Relaxed structures from a DFT study of the etch step (*O)2SiF2 + HCl(g) + NH3(g) → (*O)SiClF2 + *OH + NH3(g) (HCl breaking the Si-O back bond, with NH3 as the proton's relay; once the site has reacted with 1 HF) on α-cristobalite SiO2(101) with 4.9 single silanols per nm²

They can include metastable forms, forms that only their symmetry keeps from distorting, and reference structures, such as a clean host or a free molecule. Many lattices were held, and may come from another functional. Learned potentials proposed many of the starting structures, and made any amorphous part.

A slab (1 Cl, 2 F, 20 H, 1 N, 63 O and 32 Si atoms), relaxed in r2SCAN+rVV10 with the first 40 atoms held:
119
Lattice="12.8567 0 0 -2.0524 12.6918 0 0 0 25" pbc="T T F"
H 7.08 2.814 6
H 3.353 5.987 6
H -0.375 9.16 6
H 8.755 12.333 6
H 1.73 0.184 6.474
H 10.859 3.357 6.474
H 7.132 6.53 6.474
H 3.405 9.703 6.474
O 5.86 1.102 7.332
O 2.133 4.275 7.332
O 11.262 7.448 7.332
O 7.535 10.621 7.332
Si 6.589 2.542 7.355
Si 2.862 5.715 7.355
Si -0.866 8.888 7.355
Si 8.264 12.061 7.355
Si 2.254 0.295 7.843
O 9.267 0.518 7.774
Si 11.383 3.467 7.843
O 5.539 3.691 7.774
Si 7.656 6.64 7.843
O 1.812 6.864 7.774
Si 3.929 9.813 7.843
O 10.941 10.037 7.774
O 0 2.816 7.898
O 9.129 5.989 7.898
O 5.402 9.162 7.898
O 1.675 12.335 7.898
Si 5.232 0.017 8.345
O 2.383 1.84 8.29
Si 1.505 3.19 8.345
O 11.512 5.013 8.29
Si 10.634 6.363 8.345
O 7.785 8.186 8.29
Si 6.907 9.536 8.345
O 4.058 11.358 8.29
O 7.806 2.577 8.414
O 4.078 5.75 8.414
O 0.351 8.923 8.414
O 9.481 12.096 8.414
Si 5.38 4.895 8.847
Si 10.782 11.237 8.841
Si 9.103 1.716 8.861
O 10.408 2.668 8.869
O 6.68 5.852 8.863
Si 1.652 8.067 8.851
O 2.954 9.023 8.862
O -0.775 12.197 8.866
O 5.255 0.665 9.822
O 1.508 3.825 9.83
O 10.624 7.037 9.814
O 6.983 10.16 9.822
O 5.197 4.312 10.338
O 1.466 7.494 10.348
O 10.603 10.621 10.32
O 8.901 1.125 10.371
H 5.402 12.026 10.889
Si 4.59 0.558 11.291
O -0.062 2.311 11.307
Si 0.813 3.676 11.274
O 9.118 5.494 11.286
Si 9.958 6.874 11.275
Si 6.264 10.025 11.261
O 5.448 8.634 11.363
O 5.207 11.241 11.416
O 1.81 11.814 11.402
O 3.515 1.753 11.527
O -0.138 4.943 11.565
O 8.974 8.114 11.615
Si -1.752 10.932 11.825
Si 9.373 1.472 11.899
Si 5.68 4.57 11.863
Si 1.96 7.75 11.871
O 9.574 3.055 12.092
O 7.137 3.926 12.119
O 3.42 7.109 12.117
O -0.286 10.334 12.098
O -1.671 12.525 12.066
O 10.808 0.779 12.211
O 5.82 6.144 12.186
O 2.1 9.323 12.199
O 5.762 0.79 12.354
Si 12.377 1.162 12.363
O 1.952 3.644 12.425
Si 8.671 4.373 12.371
O 11.142 6.888 12.375
Si 4.965 7.49 12.404
O 7.426 10.096 12.391
Si 1.258 10.685 12.425
Si 3.329 2.844 12.722
Si -0.389 6.041 12.736
O 4.585 3.855 12.81
O 0.893 7.023 12.847
Si 8.763 9.243 12.758
O 10.032 10.251 12.825
O 8.305 0.85 12.937
Si 6.832 0.655 13.553
O -0.215 1.624 13.905
O 8.842 4.926 13.876
O 5.279 7.962 13.929
O 1.363 11.196 13.958
H 8.455 11.909 13.97
O -0.75 5.328 14.149
H 0.712 1.682 14.181
O 3.073 2.133 14.16
H 9.732 5.023 14.238
H 4.936 8.804 14.242
F 4.494 11.913 14.161
O 8.625 8.663 14.262
H 2.243 11.317 14.331
F 6.366 1.791 14.539
H -0.139 4.69 14.527
H 7.847 8.131 14.466
H 3.839 1.951 14.715
N 8.693 11.982 14.957
H 9.48 12.623 15.043
H 8.942 11.058 15.303
H 7.766 12.42 15.511
Cl 8.445 0.424 16.189

A slab (1 Cl, 2 F, 20 H, 1 N, 63 O and 32 Si atoms), relaxed in r2SCAN+rVV10 with the first 40 atoms held:
119
Lattice="12.8567 0 0 -2.0524 12.6918 0 0 0 25" pbc="T T F"
H 7.08 2.814 6
H 3.353 5.987 6
H -0.375 9.16 6
H 8.755 12.333 6
H 1.73 0.184 6.474
H 10.859 3.357 6.474
H 7.132 6.53 6.474
H 3.405 9.703 6.474
O 5.86 1.102 7.332
O 2.133 4.275 7.332
O 11.262 7.448 7.332
O 7.535 10.621 7.332
Si 6.589 2.542 7.355
Si 2.862 5.715 7.355
Si -0.866 8.888 7.355
Si 8.264 12.061 7.355
Si 2.254 0.295 7.843
O 9.267 0.518 7.774
Si 11.383 3.467 7.843
O 5.539 3.691 7.774
Si 7.656 6.64 7.843
O 1.812 6.864 7.774
Si 3.929 9.813 7.843
O 10.941 10.037 7.774
O 0 2.816 7.898
O 9.129 5.989 7.898
O 5.402 9.162 7.898
O 1.675 12.335 7.898
Si 5.232 0.017 8.345
O 2.383 1.84 8.29
Si 1.505 3.19 8.345
O 11.512 5.013 8.29
Si 10.634 6.363 8.345
O 7.785 8.186 8.29
Si 6.907 9.536 8.345
O 4.058 11.358 8.29
O 7.806 2.577 8.414
O 4.078 5.75 8.414
O 0.351 8.923 8.414
O 9.481 12.096 8.414
Si 1.651 8.067 8.846
Si 10.782 11.236 8.84
Si 9.101 1.715 8.857
O 10.408 2.668 8.867
Si 5.381 4.894 8.853
O 6.683 5.848 8.863
O 2.956 9.017 8.864
O -0.778 12.198 8.867
O 5.249 0.671 9.817
O 1.511 3.791 9.845
O 10.631 7.013 9.826
O 6.98 10.195 9.811
O 1.442 7.487 10.338
O 10.612 10.602 10.315
O 8.893 1.128 10.357
O 5.201 4.34 10.357
O 5.675 8.411 11.228
Si 6.304 9.901 11.244
Si 4.697 0.468 11.324
O -0.044 2.247 11.332
Si 0.844 3.605 11.298
O 9.213 5.393 11.311
Si 10.014 6.796 11.299
O 1.888 11.727 11.363
H 5.114 11.834 11.503
O -0.109 4.863 11.617
O 5.069 10.872 11.561
O 3.617 1.632 11.665
O 9.007 8.007 11.678
Si 2.012 7.697 11.838
Si -1.702 10.879 11.81
Si 9.361 1.385 11.889
Si 5.704 4.518 11.889
O 3.489 7.059 11.966
O 10.808 0.672 12.138
O 7.167 3.862 12.087
O -0.233 10.281 12.056
O -1.637 12.468 12.082
O 9.583 2.953 12.188
O 2.147 9.254 12.228
O 5.955 0.565 12.3
Si 12.364 1.079 12.345
O 5.861 6.062 12.331
Si 5.019 7.431 12.337
O 1.989 3.54 12.436
Si 8.695 4.294 12.39
O 11.216 6.838 12.381
O 7.493 10.052 12.352
Si 1.313 10.63 12.401
Si 3.372 2.77 12.79
O 4.608 3.804 12.827
Si -0.319 5.994 12.76
O 0.992 6.937 12.842
Si 8.813 9.19 12.758
O 10.092 10.185 12.823
O 8.326 0.689 12.912
Si 6.88 0.599 13.705
H 8.248 11.807 13.722
O 5.195 8.085 13.819
O 12.523 1.486 13.924
O 8.822 4.876 13.894
O 1.4 11.167 13.928
H 4.783 8.941 13.982
H 0.572 1.602 14.242
O -0.669 5.337 14.205
F 4.323 11.845 14.224
F 6.083 1.838 14.342
O 3.09 2.147 14.265
H 9.705 4.996 14.262
O 8.638 8.698 14.298
H 2.288 11.348 14.262
H 7.873 8.145 14.494
H 0.015 4.849 14.67
N 8.477 11.936 14.711
H 3.872 1.884 14.763
H 9.28 12.571 14.765
H 8.693 11.026 15.118
H 7.626 12.395 15.171
Cl 8.105 0.676 15.722

A slab (1 Cl, 2 F, 20 H, 1 N, 63 O and 32 Si atoms), relaxed in r2SCAN+rVV10 with the first 40 atoms held:
119
Lattice="12.8567 0 0 -2.0524 12.6918 0 0 0 25" pbc="T T F"
H 7.08 2.814 6
H 3.353 5.987 6
H -0.375 9.16 6
H 8.755 12.333 6
H 1.73 0.184 6.474
H 10.859 3.357 6.474
H 7.132 6.53 6.474
H 3.405 9.703 6.474
O 5.86 1.102 7.332
O 2.133 4.275 7.332
O 11.262 7.448 7.332
O 7.535 10.621 7.332
Si 6.589 2.542 7.355
Si 2.862 5.715 7.355
Si -0.866 8.888 7.355
Si 8.264 12.061 7.355
Si 2.254 0.295 7.843
O 9.267 0.518 7.774
Si 11.383 3.467 7.843
O 5.539 3.691 7.774
Si 7.656 6.64 7.843
O 1.812 6.864 7.774
Si 3.929 9.813 7.843
O 10.941 10.037 7.774
O 0 2.816 7.898
O 9.129 5.989 7.898
O 5.402 9.162 7.898
O 1.675 12.335 7.898
Si 5.232 0.017 8.345
O 2.383 1.84 8.29
Si 1.505 3.19 8.345
O 11.512 5.013 8.29
Si 10.634 6.363 8.345
O 7.785 8.186 8.29
Si 6.907 9.536 8.345
O 4.058 11.358 8.29
O 7.806 2.577 8.414
O 4.078 5.75 8.414
O 0.351 8.923 8.414
O 9.481 12.096 8.414
Si 10.78 11.237 8.842
Si 9.099 1.716 8.859
O 10.41 2.667 8.868
Si 5.378 4.891 8.856
O 6.682 5.845 8.863
Si 1.652 8.066 8.855
O 2.955 9.019 8.863
O -0.777 12.197 8.869
O 5.216 0.669 9.816
O 1.522 3.837 9.823
O 10.683 7.028 9.813
O 6.984 10.172 9.82
O 10.587 10.632 10.33
O 8.879 1.148 10.365
O 5.189 4.319 10.356
O 1.458 7.504 10.356
O 9.185 5.43 11.234
Si 6.264 9.953 11.249
Si 4.728 0.523 11.346
O 0.047 2.269 11.319
Si 0.874 3.663 11.282
Si 10.008 6.818 11.254
O 5.586 8.49 11.287
H 5.258 11.964 11.419
O 5.087 11.016 11.476
O 1.938 11.788 11.519
O -0.129 4.885 11.6
O 9.024 8.063 11.568
O 3.65 1.684 11.694
Si -1.735 10.905 11.829
Si 9.366 1.422 11.89
Si 5.698 4.547 11.881
Si 1.979 7.736 11.877
O -0.263 10.307 12.049
O 10.845 0.76 12.099
O 7.173 3.925 12.087
O 3.444 7.092 12.067
O -1.65 12.486 12.136
O 6.085 0.718 12.205
O 9.581 3.001 12.173
O 5.84 6.105 12.25
Si 12.394 1.136 12.338
O 2.086 9.291 12.262
O 2.037 3.665 12.4
Si 8.702 4.348 12.35
O 11.159 6.839 12.393
Si 4.982 7.465 12.39
O 7.456 10.068 12.364
Si 1.269 10.668 12.477
Si -0.358 6.006 12.75
Si 8.764 9.177 12.699
Si 3.369 2.831 12.805
O 10.024 10.217 12.838
O 4.65 3.815 12.868
O 0.929 6.97 12.851
O 8.418 0.679 12.963
Si 6.791 0.711 13.693
O 8.933 5.008 13.823
O 12.537 1.593 13.909
O 5.085 8.076 13.884
O 1.248 11.169 14.012
H 8.9 11.53 13.995
H 7.544 12.543 13.979
H 0.591 1.678 14.23
H 9.831 4.938 14.173
O -0.718 5.319 14.184
H 5.958 8.327 14.205
O 8.454 8.505 14.15
O 2.988 2.209 14.256
H 8.783 7.615 14.318
H 1.989 11.712 14.317
F 5.235 0.634 14.431
F 7.099 2.095 14.434
H 3.692 1.659 14.636
H -0.036 4.798 14.618
N 8.356 12.198 14.555
H 11.024 0.294 14.783
Cl 5.209 11.651 14.774
H 7.989 11.743 15.388

A slab (1 Cl, 2 F, 20 H, 1 N, 63 O and 32 Si atoms), relaxed in r2SCAN+rVV10 with the first 40 atoms held:
119
Lattice="12.8567 0 0 -2.0524 12.6918 0 0 0 25" pbc="T T F"
H 7.08 2.814 6
H 3.353 5.987 6
H -0.375 9.16 6
H 8.755 12.333 6
H 1.73 0.184 6.474
H 10.859 3.357 6.474
H 7.132 6.53 6.474
H 3.405 9.703 6.474
O 5.86 1.102 7.332
O 2.133 4.275 7.332
O 11.262 7.448 7.332
O 7.535 10.621 7.332
Si 6.589 2.542 7.355
Si 2.862 5.715 7.355
Si -0.866 8.888 7.355
Si 8.264 12.061 7.355
Si 2.254 0.295 7.843
O 9.267 0.518 7.774
Si 11.383 3.467 7.843
O 5.539 3.691 7.774
Si 7.656 6.64 7.843
O 1.812 6.864 7.774
Si 3.929 9.813 7.843
O 10.941 10.037 7.774
O 0 2.816 7.898
O 9.129 5.989 7.898
O 5.402 9.162 7.898
O 1.675 12.335 7.898
Si 5.232 0.017 8.345
O 2.383 1.84 8.29
Si 1.505 3.19 8.345
O 11.512 5.013 8.29
Si 10.634 6.363 8.345
O 7.785 8.186 8.29
Si 6.907 9.536 8.345
O 4.058 11.358 8.29
O 7.806 2.577 8.414
O 4.078 5.75 8.414
O 0.351 8.923 8.414
O 9.481 12.096 8.414
Si 9.106 1.721 8.845
Si 10.777 11.238 8.845
O 10.411 2.676 8.867
Si 5.378 4.891 8.856
O 6.682 5.843 8.867
Si 1.651 8.064 8.851
O 2.951 9.022 8.866
O -0.773 12.191 8.868
O 1.528 3.916 9.777
O 10.666 7.004 9.825
O 6.949 10.139 9.834
O 5.231 0.605 9.873
O 8.911 1.143 10.336
O 5.189 4.294 10.349
O 1.448 7.476 10.342
O 10.556 10.655 10.333
O 0.285 2.16 11.219
Si 0.898 3.655 11.225
O 9.208 5.337 11.23
Si 4.549 0.442 11.329
Si 9.986 6.755 11.261
O 5.496 8.463 11.26
Si 6.228 9.913 11.267
O 1.72 11.718 11.384
O 3.508 1.662 11.596
O -0.215 4.769 11.581
O 8.977 7.971 11.593
O 5.143 11.061 11.555
Si 9.505 1.338 11.825
Si 11.08 10.839 11.849
Si 5.699 4.49 11.878
Si 1.943 7.653 11.874
H 5.537 11.88 11.915
O 11.022 0.792 11.956
O -0.33 10.149 12.026
O 7.173 3.874 12.096
O 3.409 7.027 12.09
O 9.575 2.907 12.223
O -1.571 12.397 12.235
Si 12.551 1.115 12.307
O 2.088 3.808 12.303
O 5.801 6.049 12.259
O 2.053 9.213 12.281
Si 8.714 4.265 12.354
O 11.139 6.779 12.401
Si 4.95 7.42 12.376
O 7.41 9.954 12.388
Si 1.191 10.57 12.394
O 5.654 0.565 12.534
Si 3.305 2.831 12.713
Si -0.405 5.898 12.735
Si 8.732 9.098 12.726
O 8.597 0.413 12.791
O 4.674 3.681 12.848
O 0.886 6.866 12.821
O 9.997 10.122 12.826
H 9.157 0.057 13.582
O -0.152 1.756 13.802
O 8.926 4.937 13.825
O 5.086 8.039 13.869
O 1.319 11.201 13.888
Si 6.094 0.535 14.067
H 0.773 1.823 14.106
O 2.762 2.216 14.12
H 9.835 4.908 14.159
O -0.753 5.176 14.156
H 5.983 8.195 14.192
O 8.429 8.404 14.17
H -0.322 4.334 14.342
H 8.786 7.523 14.327
H 8.794 11.608 14.337
F 7.009 1.745 14.468
H 3.336 1.598 14.593
H 1.585 10.615 14.6
Cl 4.753 11.464 14.732
N 8.174 12.312 14.73
H 10.814 0.398 15.016
F 4.814 0.777 14.995
H 7.753 11.915 15.563

A slab (1 Cl, 2 F, 20 H, 1 N, 63 O and 32 Si atoms), relaxed in r2SCAN+rVV10 with the first 40 atoms held:
119
Lattice="12.8567 0 0 -2.0524 12.6918 0 0 0 25" pbc="T T F"
H 7.08 2.814 6
H 3.353 5.987 6
H -0.375 9.16 6
H 8.755 12.333 6
H 1.73 0.184 6.474
H 10.859 3.357 6.474
H 7.132 6.53 6.474
H 3.405 9.703 6.474
O 5.86 1.102 7.332
O 2.133 4.275 7.332
O 11.262 7.448 7.332
O 7.535 10.621 7.332
Si 6.589 2.542 7.355
Si 2.862 5.715 7.355
Si -0.866 8.888 7.355
Si 8.264 12.061 7.355
Si 2.254 0.295 7.843
O 9.267 0.518 7.774
Si 11.383 3.467 7.843
O 5.539 3.691 7.774
Si 7.656 6.64 7.843
O 1.812 6.864 7.774
Si 3.929 9.813 7.843
O 10.941 10.037 7.774
O 0 2.816 7.898
O 9.129 5.989 7.898
O 5.402 9.162 7.898
O 1.675 12.335 7.898
Si 5.232 0.017 8.345
O 2.383 1.84 8.29
Si 1.505 3.19 8.345
O 11.512 5.013 8.29
Si 10.634 6.363 8.345
O 7.785 8.186 8.29
Si 6.907 9.536 8.345
O 4.058 11.358 8.29
O 7.806 2.577 8.414
O 4.078 5.75 8.414
O 0.351 8.923 8.414
O 9.481 12.096 8.414
Si 5.372 4.89 8.844
Si 10.777 11.234 8.849
Si 9.108 1.723 8.856
O 10.412 2.672 8.867
O 6.677 5.842 8.867
Si 1.653 8.067 8.856
O 2.953 9.027 8.862
O -0.773 12.189 8.866
O 5.304 0.623 9.846
O 1.49 3.842 9.822
O 10.687 7.031 9.809
O 6.95 10.14 9.835
O 5.113 4.267 10.31
O 10.548 10.639 10.33
O 8.921 1.17 10.373
O 1.489 7.52 10.365
H 5.359 11.918 10.856
O 9.115 5.445 11.151
Si 9.967 6.819 11.234
Si 4.573 0.482 11.275
O 0.058 2.231 11.31
Si 0.832 3.658 11.282
Si 6.253 9.96 11.284
O 1.749 11.758 11.32
O 5.467 8.549 11.378
O 3.512 1.688 11.479
O 8.982 8.066 11.523
O 5.197 11.182 11.46
O -0.175 4.867 11.618
Si 5.633 4.481 11.823
Si 9.398 1.522 11.896
Si 1.932 7.741 11.911
Si 11.038 10.868 11.854
O 7.107 3.843 11.982
O -0.337 10.258 12.046
O 10.83 0.845 12.205
O 9.551 3.101 12.173
O 5.752 6.047 12.17
O 3.389 7.107 12.191
O -1.708 12.447 12.174
Si 8.6 4.415 12.295
O 2.042 9.31 12.302
Si 12.402 1.136 12.385
O 2.024 3.681 12.379
O 11.085 6.778 12.4
Si 4.951 7.429 12.433
O 7.413 10.012 12.41
Si 1.189 10.672 12.378
O 5.663 0.647 12.452
Si 3.307 2.757 12.688
Si 8.729 9.121 12.729
O 4.617 3.705 12.827
Si -0.412 5.979 12.79
O 0.838 7.005 12.835
O 10.005 10.119 12.847
O 8.306 0.854 12.874
Si 6.865 0.603 13.503
O 8.668 5.192 13.703
O 1.332 11.422 13.825
O -0.179 1.682 13.904
O 5.202 7.896 13.966
O 2.943 1.967 14.069
H 8.709 7.389 14.132
O 8.409 8.311 14.103
H 3.285 1.07 14.182
H 0.743 1.855 14.156
H 6.093 8.205 14.186
H 7.883 5.032 14.348
O -0.514 5.329 14.258
F 4.795 11.953 14.317
H 11.558 4.832 14.527
F 6.57 1.745 14.561
H 1.328 10.879 14.618
H 11.454 2.331 14.915
H 6.079 3.98 15.015
H 5.88 5.606 15.092
N 6.544 4.852 15.252
Cl 10.465 2.906 15.563
H 6.739 4.824 16.247

A slab (1 Cl, 2 F, 20 H, 1 N, 63 O and 32 Si atoms), relaxed in r2SCAN+rVV10 with the first 40 atoms held:
119
Lattice="12.8567 0 0 -2.0524 12.6918 0 0 0 25" pbc="T T F"
H 7.08 2.814 6
H 3.353 5.987 6
H -0.375 9.16 6
H 8.755 12.333 6
H 1.73 0.184 6.474
H 10.859 3.357 6.474
H 7.132 6.53 6.474
H 3.405 9.703 6.474
O 5.86 1.102 7.332
O 2.133 4.275 7.332
O 11.262 7.448 7.332
O 7.535 10.621 7.332
Si 6.589 2.542 7.355
Si 2.862 5.715 7.355
Si -0.866 8.888 7.355
Si 8.264 12.061 7.355
Si 2.254 0.295 7.843
O 9.267 0.518 7.774
Si 11.383 3.467 7.843
O 5.539 3.691 7.774
Si 7.656 6.64 7.843
O 1.812 6.864 7.774
Si 3.929 9.813 7.843
O 10.941 10.037 7.774
O 0 2.816 7.898
O 9.129 5.989 7.898
O 5.402 9.162 7.898
O 1.675 12.335 7.898
Si 5.232 0.017 8.345
O 2.383 1.84 8.29
Si 1.505 3.19 8.345
O 11.512 5.013 8.29
Si 10.634 6.363 8.345
O 7.785 8.186 8.29
Si 6.907 9.536 8.345
O 4.058 11.358 8.29
O 7.806 2.577 8.414
O 4.078 5.75 8.414
O 0.351 8.923 8.414
O 9.481 12.096 8.414
Si 5.372 4.891 8.846
Si 9.108 1.723 8.855
O 10.413 2.672 8.868
O 6.678 5.841 8.866
Si 1.652 8.067 8.855
O 2.952 9.027 8.862
Si 10.777 11.234 8.85
O -0.773 12.19 8.866
O 5.306 0.618 9.848
O 1.491 3.84 9.823
O 10.686 7.03 9.809
O 6.953 10.144 9.833
O 5.12 4.282 10.32
O 10.554 10.645 10.334
O 8.916 1.165 10.369
O 1.481 7.516 10.362
H 5.326 11.882 10.794
O 9.119 5.444 11.159
Si 9.969 6.82 11.236
Si 4.572 0.474 11.277
O 0.061 2.227 11.311
Si 0.835 3.654 11.284
Si 6.253 9.956 11.28
O 1.737 11.757 11.316
O 5.472 8.542 11.362
O 5.199 11.183 11.448
O 3.524 1.69 11.484
O 8.981 8.065 11.523
O -0.174 4.863 11.618
Si 5.638 4.493 11.836
Si 9.395 1.507 11.891
Si 1.933 7.735 11.905
Si 11.039 10.867 11.861
O 7.11 3.849 11.997
O -0.337 10.258 12.059
O 10.829 0.834 12.194
O 9.548 3.086 12.17
O 5.759 6.055 12.197
O 3.391 7.103 12.174
O -1.706 12.446 12.189
Si 8.61 4.408 12.299
O 2.045 9.304 12.294
Si 12.398 1.133 12.385
O 2.027 3.677 12.379
O 11.09 6.782 12.398
Si 4.948 7.438 12.434
O 7.409 10.011 12.409
Si 1.192 10.666 12.379
O 5.662 0.622 12.456
Si 3.314 2.758 12.692
Si 8.725 9.119 12.73
O 4.623 3.708 12.835
Si -0.41 5.978 12.787
O 0.844 6.998 12.834
O 10.001 10.118 12.848
O 8.309 0.836 12.874
Si 6.876 0.519 13.489
O 8.7 5.18 13.71
O 1.355 11.402 13.831
O -0.203 1.69 13.905
O 5.167 7.952 13.953
O 2.948 1.971 14.074
H 8.696 7.381 14.127
O 8.405 8.307 14.102
H 3.296 1.077 14.193
H 0.715 1.871 14.166
H 6.065 8.213 14.2
F 4.825 11.833 14.241
O -0.521 5.323 14.254
H 8.013 4.897 14.416
H 11.536 4.852 14.52
F 6.577 1.598 14.613
H 1.452 10.843 14.606
H 11.436 2.319 14.903
H 6.128 3.888 14.963
N 6.813 4.469 15.439
Cl 10.446 2.867 15.581
H 6.316 5.262 15.832
H 7.17 3.916 16.211

A slab (1 Cl, 2 F, 20 H, 1 N, 63 O and 32 Si atoms), relaxed in r2SCAN+rVV10 with the first 40 atoms held:
119
Lattice="12.8567 0 0 -2.0524 12.6918 0 0 0 25" pbc="T T F"
H 7.08 2.814 6
H 3.353 5.987 6
H -0.375 9.16 6
H 8.755 12.333 6
H 1.73 0.184 6.474
H 10.859 3.357 6.474
H 7.132 6.53 6.474
H 3.405 9.703 6.474
O 5.86 1.102 7.332
O 2.133 4.275 7.332
O 11.262 7.448 7.332
O 7.535 10.621 7.332
Si 6.589 2.542 7.355
Si 2.862 5.715 7.355
Si -0.866 8.888 7.355
Si 8.264 12.061 7.355
Si 2.254 0.295 7.843
O 9.267 0.518 7.774
Si 11.383 3.467 7.843
O 5.539 3.691 7.774
Si 7.656 6.64 7.843
O 1.812 6.864 7.774
Si 3.929 9.813 7.843
O 10.941 10.037 7.774
O 0 2.816 7.898
O 9.129 5.989 7.898
O 5.402 9.162 7.898
O 1.675 12.335 7.898
Si 5.232 0.017 8.345
O 2.383 1.84 8.29
Si 1.505 3.19 8.345
O 11.512 5.013 8.29
Si 10.634 6.363 8.345
O 7.785 8.186 8.29
Si 6.907 9.536 8.345
O 4.058 11.358 8.29
O 7.806 2.577 8.414
O 4.078 5.75 8.414
O 0.351 8.923 8.414
O 9.481 12.096 8.414
Si 5.372 4.891 8.849
Si 1.653 8.069 8.846
Si 9.107 1.725 8.856
O 10.414 2.671 8.867
O 6.678 5.842 8.864
O 2.952 9.028 8.863
Si 10.779 11.233 8.852
O -0.775 12.192 8.865
O 5.295 0.625 9.847
O 1.5 3.829 9.827
O 10.682 7.002 9.825
O 6.949 10.151 9.83
O 5.114 4.292 10.324
O 1.475 7.498 10.342
O 10.577 10.631 10.336
O 8.91 1.185 10.375
H 5.289 11.857 10.846
O 9.092 5.413 11.167
Si 9.949 6.783 11.245
Si 4.544 0.48 11.268
O 0.031 2.233 11.31
Si 0.825 3.647 11.277
O 5.49 8.501 11.322
Si 6.247 9.929 11.273
O 1.716 11.758 11.291
O 3.485 1.688 11.478
O 8.977 8.039 11.53
O 5.161 11.125 11.462
O -0.168 4.876 11.591
Si 5.63 4.483 11.847
Si 9.371 1.495 11.908
Si 1.95 7.743 11.869
Si 11.037 10.863 11.871
O 7.098 3.833 11.988
O 3.394 7.088 12.142
O -0.333 10.282 12.115
O 10.81 0.823 12.195
O 5.76 6.042 12.224
O 2.073 9.314 12.226
O -1.724 12.448 12.178
O 9.519 3.062 12.262
Si 8.585 4.396 12.336
Si 12.376 1.13 12.379
O 1.992 3.674 12.401
O 11.072 6.742 12.419
Si 4.95 7.428 12.417
O 7.403 9.987 12.402
Si 1.21 10.666 12.379
O 5.625 0.629 12.458
Si 3.291 2.754 12.691
Si -0.395 5.995 12.747
Si 8.719 9.098 12.735
O 4.593 3.7 12.82
O 0.848 7.027 12.807
O 9.991 10.105 12.842
O 8.277 0.78 12.852
Si 6.839 0.56 13.497
O 8.656 5.192 13.724
O -0.215 1.681 13.902
O 5.119 8.003 13.919
O 1.41 11.318 13.863
O 2.899 1.974 14.071
H 8.594 7.326 14.088
O 8.414 8.282 14.105
H 0.717 1.753 14.168
O -0.529 5.313 14.224
H 6.016 8.193 14.225
H 3.339 1.138 14.27
F 4.719 11.891 14.287
H 2.162 10.993 14.368
F 6.584 1.681 14.577
H 9.088 4.767 14.577
H 0.313 5.121 14.647
H 11.434 1.156 15.076
H 10.846 4.515 15.522
Cl 10.431 0.779 15.832
N 9.899 4.24 15.773
H 9.885 3.229 15.886
H 9.67 4.657 16.667

A slab (1 Cl, 2 F, 20 H, 1 N, 63 O and 32 Si atoms), relaxed in r2SCAN+rVV10 with the first 40 atoms held:
119
Lattice="12.8567 0 0 -2.0524 12.6918 0 0 0 25" pbc="T T F"
H 7.08 2.814 6
H 3.353 5.987 6
H -0.375 9.16 6
H 8.755 12.333 6
H 1.73 0.184 6.474
H 10.859 3.357 6.474
H 7.132 6.53 6.474
H 3.405 9.703 6.474
O 5.86 1.102 7.332
O 2.133 4.275 7.332
O 11.262 7.448 7.332
O 7.535 10.621 7.332
Si 6.589 2.542 7.355
Si 2.862 5.715 7.355
Si -0.866 8.888 7.355
Si 8.264 12.061 7.355
Si 2.254 0.295 7.843
O 9.267 0.518 7.774
Si 11.383 3.467 7.843
O 5.539 3.691 7.774
Si 7.656 6.64 7.843
O 1.812 6.864 7.774
Si 3.929 9.813 7.843
O 10.941 10.037 7.774
O 0 2.816 7.898
O 9.129 5.989 7.898
O 5.402 9.162 7.898
O 1.675 12.335 7.898
Si 5.232 0.017 8.345
O 2.383 1.84 8.29
Si 1.505 3.19 8.345
O 11.512 5.013 8.29
Si 10.634 6.363 8.345
O 7.785 8.186 8.29
Si 6.907 9.536 8.345
O 4.058 11.358 8.29
O 7.806 2.577 8.414
O 4.078 5.75 8.414
O 0.351 8.923 8.414
O 9.481 12.096 8.414
Si 5.38 4.894 8.847
Si 10.782 11.236 8.841
Si 9.103 1.716 8.861
O 10.408 2.667 8.868
O 6.679 5.852 8.862
Si 1.652 8.067 8.851
O 2.954 9.023 8.862
O -0.775 12.196 8.865
O 5.251 0.666 9.822
O 1.509 3.826 9.829
O 10.627 7.04 9.812
O 6.984 10.161 9.822
O 5.2 4.309 10.337
O 1.47 7.495 10.349
O 10.599 10.618 10.319
O 8.899 1.124 10.371
H 5.421 12.036 10.886
Si 4.595 0.566 11.294
O -0.051 2.313 11.315
Si 0.82 3.68 11.277
O 9.123 5.499 11.281
Si 9.963 6.879 11.274
Si 6.271 10.033 11.263
O 5.45 8.646 11.371
O 5.222 11.255 11.418
O 1.822 11.82 11.421
O 3.518 1.759 11.533
O -0.134 4.946 11.566
O 8.979 8.118 11.614
Si -1.745 10.929 11.82
Si 9.382 1.474 11.895
Si 5.688 4.574 11.86
Si 1.967 7.752 11.871
O 9.582 3.058 12.082
O 7.145 3.93 12.116
O 3.427 7.111 12.115
O -0.278 10.328 12.077
O -1.66 12.523 12.055
O 10.817 0.779 12.198
O 5.829 6.151 12.172
O 2.109 9.326 12.199
O 5.775 0.809 12.348
Si 12.386 1.156 12.359
O 1.961 3.655 12.424
Si 8.68 4.376 12.366
O 11.148 6.891 12.372
Si 4.971 7.493 12.404
O 7.437 10.103 12.39
Si 1.259 10.683 12.428
Si 3.337 2.853 12.725
Si -0.384 6.046 12.736
O 4.594 3.863 12.811
O 0.9 7.025 12.847
Si 8.772 9.246 12.759
O 10.043 10.251 12.828
O 8.322 0.856 12.945
Si 6.842 0.668 13.546
O -0.211 1.603 13.907
O 8.856 4.926 13.871
O 5.289 7.953 13.931
O 1.337 11.181 13.967
H 8.393 11.906 13.972
H 0.714 1.659 14.188
O 3.086 2.141 14.165
H 9.744 5.001 14.243
O -0.745 5.336 14.151
F 4.509 11.931 14.162
O 8.633 8.662 14.261
H 4.945 8.79 14.258
H 2.206 11.328 14.354
F 6.397 1.805 14.539
H 7.86 8.124 14.466
H -0.112 4.738 14.557
H 3.845 2.012 14.743
N 8.665 12 14.949
H 9.445 12.655 14.995
H 8.942 11.086 15.3
H 7.748 12.432 15.533
Cl 8.449 0.413 16.259
